Relaxed structures: P4/mmm TiAl(110) on I4122 CdAs2(100)

7 cells of TiAl(110) on 3 of CdAs2(100), with [1-1-2] along [01-1]; the film is strained by +3.3% and −3.3% in the plane and +0.0% along its normal. The learned potential PET-MAD placed the film on the substrate, for up to three pairs of terminations. DFT then relaxed up to 6 Å on each side of the interface, with the rest of the substrate held and the rest of the film rigid, and the same atoms of each slab alone.

The interface (42 Al, 72 As, 36 Cd and 42 Ti atoms), relaxed in r2SCAN+rVV10:
192
Lattice="4.7008 7.9968 0 -9.4017 7.9968 0 0 0 48" pbc="T T F"
Cd 0.081 0.507 6.927
Cd -4.62 8.504 6.927
Cd 0.081 8.504 6.927
As -7.411 10.205 7.016
As -2.71 10.205 7.016
As 1.991 10.205 7.016
As -4.109 3.606 8.454
As 0.592 3.607 8.454
As -4.109 11.603 8.454
As -6.551 8.545 8.627
As -1.85 8.545 8.627
As 2.851 8.545 8.627
As -0.537 2.097 10.024
As -5.238 10.094 10.024
As -0.537 10.094 10.024
Cd -2.4 4.062 10.442
Cd 2.3 4.062 10.442
Cd -2.4 12.059 10.442
Cd -8.313 8.087 10.705
Cd -3.612 8.087 10.705
Cd 1.089 8.087 10.705
As -5.295 5.994 11.066
As -0.594 5.995 11.066
As -5.295 13.991 11.066
As -4.113 4.482 12.564
As 0.588 4.482 12.564
As -6.464 7.513 12.564
As -1.763 7.513 12.564
As 2.938 7.513 12.564
As -4.113 12.479 12.564
As -2.938 5.998 14.08
As 1.763 5.998 14.08
As -2.938 13.994 14.08
Cd 0 0 14.563
Cd -1.175 3.998 14.563
Cd -4.701 7.997 14.563
Cd 0 7.997 14.563
Cd -5.876 11.995 14.563
Cd -1.175 11.995 14.563
As -7.639 9.996 15.047
As -2.938 9.996 15.047
As 1.763 9.996 15.047
As -4.113 3.514 16.563
As 0.588 3.514 16.563
As -6.464 8.481 16.563
As -1.763 8.481 16.563
As 2.938 8.481 16.563
As -4.113 11.511 16.563
As -0.588 1.999 18.078
As -5.288 9.996 18.078
As -0.588 9.996 18.078
Cd -2.35 3.998 18.562
Cd 2.35 3.998 18.562
Cd -8.226 7.997 18.562
Cd -3.526 7.997 18.562
Cd 1.175 7.997 18.562
Cd -2.35 11.995 18.562
As -5.288 5.998 19.046
As -0.588 5.998 19.046
As -5.288 13.994 19.046
As -4.113 4.482 20.561
As 0.588 4.482 20.561
As -6.464 7.513 20.561
As -1.763 7.513 20.561
As 2.938 7.513 20.561
As -4.113 12.479 20.561
As -2.938 5.998 22.076
As 1.763 5.998 22.076
As -2.938 13.994 22.076
Cd 0 0 22.56
Cd -1.175 3.998 22.56
Cd -4.701 7.997 22.56
Cd 0 7.997 22.56
Cd -5.876 11.995 22.56
Cd -1.175 11.995 22.56
As -7.639 9.996 23.044
As -2.938 9.996 23.044
As 1.763 9.996 23.044
As -4.113 3.514 24.559
As 0.588 3.514 24.559
As -6.464 8.481 24.559
As -1.763 8.481 24.559
As 2.938 8.481 24.559
As -4.113 11.511 24.559
As -0.532 1.968 26.086
Cd -2.091 4.152 26.111
As -5.343 10.045 26.099
As -0.627 10.032 26.054
Cd -8.459 7.661 26.252
Cd 2.413 4.235 26.548
Cd 1.064 8.051 26.546
Cd -2.457 12.104 26.582
As -5.133 6.042 26.723
Cd -2.604 7.397 26.914
As -0.175 5.699 26.962
As -5.451 14.185 27.778
As -3.919 4.412 28.099
As -6.411 7.644 28.074
As 2.381 7.76 28.825
Cd -0.554 1.917 28.943
As -3.75 11.514 28.988
Cd -4.41 8.905 29.108
As -1.569 8.486 29.331
Cd -1.095 11.121 29.257
As -0.02 5.063 29.377
As -6.812 11.937 29.415
As -7.762 6.686 29.792
As -2.765 5.517 29.855
Ti -4.961 13.271 30.524
Ti 0.952 3.16 31.143
Ti -0.878 6.759 31.143
Ti 2.507 8.842 31.107
Al 1.796 6.043 31.155
Ti -2.917 10.072 31.183
Ti -6.148 7.828 31.27
Al -8.906 8.362 31.3
Al -5.678 10.59 31.315
Al -1.677 3.707 31.358
Ti -4.317 4.313 31.366
Al -3.59 7.245 31.448
Al -0.181 9.479 31.375
Al -2.247 12.903 31.358
Ti 3.466 7.118 33.137
Al -0.578 2.015 33.231
Ti 0.103 4.927 33.212
Al 0.8 7.74 33.191
Ti -3.979 11.819 33.2
Al -6.628 12.338 33.169
Al -3.275 14.62 33.215
Al -2.585 5.481 33.277
Ti -5.294 6.065 33.323
Ti -1.888 8.327 33.31
Al -4.589 8.954 33.293
Ti -7.292 9.488 33.251
Ti 1.437 10.598 33.309
Al -1.281 11.159 33.278
Ti 1.084 3.173 35.234
Al -1.583 3.762 35.207
Ti -4.293 4.308 35.249
Al 1.788 6.035 35.173
Ti -0.879 6.609 35.248
Al -3.585 7.191 35.231
Al -8.976 8.307 35.185
Ti 2.457 8.871 35.228
Al -0.236 9.46 35.233
Al -5.62 10.646 35.203
Al -2.278 12.902 35.214
Ti -4.951 13.478 35.236
Ti -6.276 7.778 35.263
Ti -2.931 10.063 35.262
Al -0.577 2.044 37.194
Ti 0.097 4.901 37.192
Al -2.591 5.471 37.194
Ti -5.276 6.043 37.192
Ti 3.455 7.186 37.192
Al 0.766 7.756 37.194
Ti -1.918 8.328 37.192
Al -4.606 8.898 37.194
Ti -7.29 9.47 37.192
Ti 1.44 10.613 37.192
Al -1.248 11.183 37.194
Ti -3.932 11.755 37.192
Al -6.621 12.325 37.194
Al -3.263 14.61 37.194
Ti 1.101 3.186 39.161
Al -1.585 3.758 39.199
Ti -4.271 4.328 39.161
Al 1.773 6.042 39.199
Ti -0.914 6.613 39.161
Al -3.599 7.185 39.199
Ti -6.286 7.756 39.161
Al -8.972 8.327 39.199
Ti 2.444 8.898 39.161
Al -0.242 9.47 39.199
Ti -2.928 10.04 39.161
Al -5.614 10.612 39.199
Al -2.256 12.897 39.199
Ti -4.943 13.468 39.161
Al -0.579 2.044 41.124
Ti 0.092 4.899 41.134
Al -2.594 5.471 41.124
Ti -5.28 6.042 41.134
Ti 3.45 7.184 41.134
Al 0.764 7.756 41.124
Ti -1.922 8.327 41.134
Al -4.609 8.898 41.124
Ti -7.295 9.469 41.134
Ti 1.435 10.611 41.134
Al -1.251 11.183 41.124
Ti -3.937 11.754 41.134
Al -6.623 12.325 41.124
Al -3.266 14.61 41.124

The strained slab of P4/mmm TiAl(110) alone (42 Al and 42 Ti atoms), relaxed in r2SCAN+rVV10:
84
Lattice="4.7008 7.9968 0 -9.4017 7.9968 0 0 0 23.04" pbc="T T F"
Ti 1.104 3.175 6.605
Al -1.582 3.747 6.593
Ti -4.269 4.317 6.605
Al 1.775 6.032 6.593
Ti -0.911 6.604 6.605
Al -3.597 7.174 6.593
Ti -6.284 7.748 6.605
Al -8.97 8.317 6.593
Ti 2.447 8.888 6.605
Al -0.239 9.459 6.593
Ti -2.925 10.03 6.605
Al -5.611 10.602 6.593
Al -2.254 12.887 6.593
Ti -4.94 13.459 6.605
Al -0.575 2.033 8.511
Al -2.589 5.46 8.511
Al 0.768 7.745 8.511
Al -4.604 8.888 8.511
Al -1.246 11.173 8.511
Al -6.619 12.315 8.511
Al -3.261 14.6 8.51
Ti 0.097 4.889 8.573
Ti -5.275 6.031 8.573
Ti 3.455 7.173 8.573
Ti -1.918 8.316 8.573
Ti -7.29 9.459 8.573
Ti 1.44 10.601 8.573
Ti -3.932 11.744 8.573
Ti 1.105 3.175 10.544
Al -1.581 3.746 10.528
Ti -4.267 4.317 10.544
Al 1.777 6.031 10.528
Ti -0.909 6.602 10.544
Al -3.595 7.173 10.528
Ti -6.282 7.745 10.544
Al -8.968 8.316 10.528
Ti 2.449 8.887 10.544
Al -0.238 9.458 10.528
Ti -2.924 10.03 10.544
Al -5.61 10.601 10.528
Al -2.252 12.885 10.528
Ti -4.939 13.457 10.544
Al -0.574 2.031 12.498
Ti 0.1 4.888 12.496
Al -2.588 5.459 12.498
Ti -5.273 6.031 12.496
Ti 3.458 7.173 12.496
Al 0.769 7.743 12.498
Ti -1.915 8.316 12.496
Al -4.603 8.886 12.498
Ti -7.287 9.458 12.496
Ti 1.443 10.601 12.496
Al -1.245 11.171 12.498
Ti -3.929 11.743 12.496
Al -6.618 12.313 12.498
Al -3.26 14.598 12.498
Ti 1.104 3.174 14.465
Al -1.582 3.745 14.503
Ti -4.268 4.316 14.465
Al 1.776 6.03 14.503
Ti -0.91 6.601 14.465
Al -3.596 7.172 14.503
Ti -6.283 7.743 14.465
Al -8.969 8.315 14.503
Ti 2.447 8.886 14.465
Al -0.239 9.457 14.503
Ti -2.925 10.028 14.465
Al -5.611 10.6 14.503
Al -2.253 12.884 14.503
Ti -4.94 13.455 14.465
Al -0.576 2.032 16.428
Ti 0.095 4.887 16.438
Al -2.591 5.459 16.428
Ti -5.277 6.029 16.438
Ti 3.453 7.172 16.438
Al 0.767 7.744 16.428
Ti -1.919 8.314 16.438
Al -4.606 8.886 16.428
Ti -7.292 9.457 16.438
Ti 1.438 10.599 16.438
Al -1.248 11.171 16.428
Ti -3.934 11.742 16.438
Al -6.62 12.313 16.428
Al -3.263 14.598 16.428
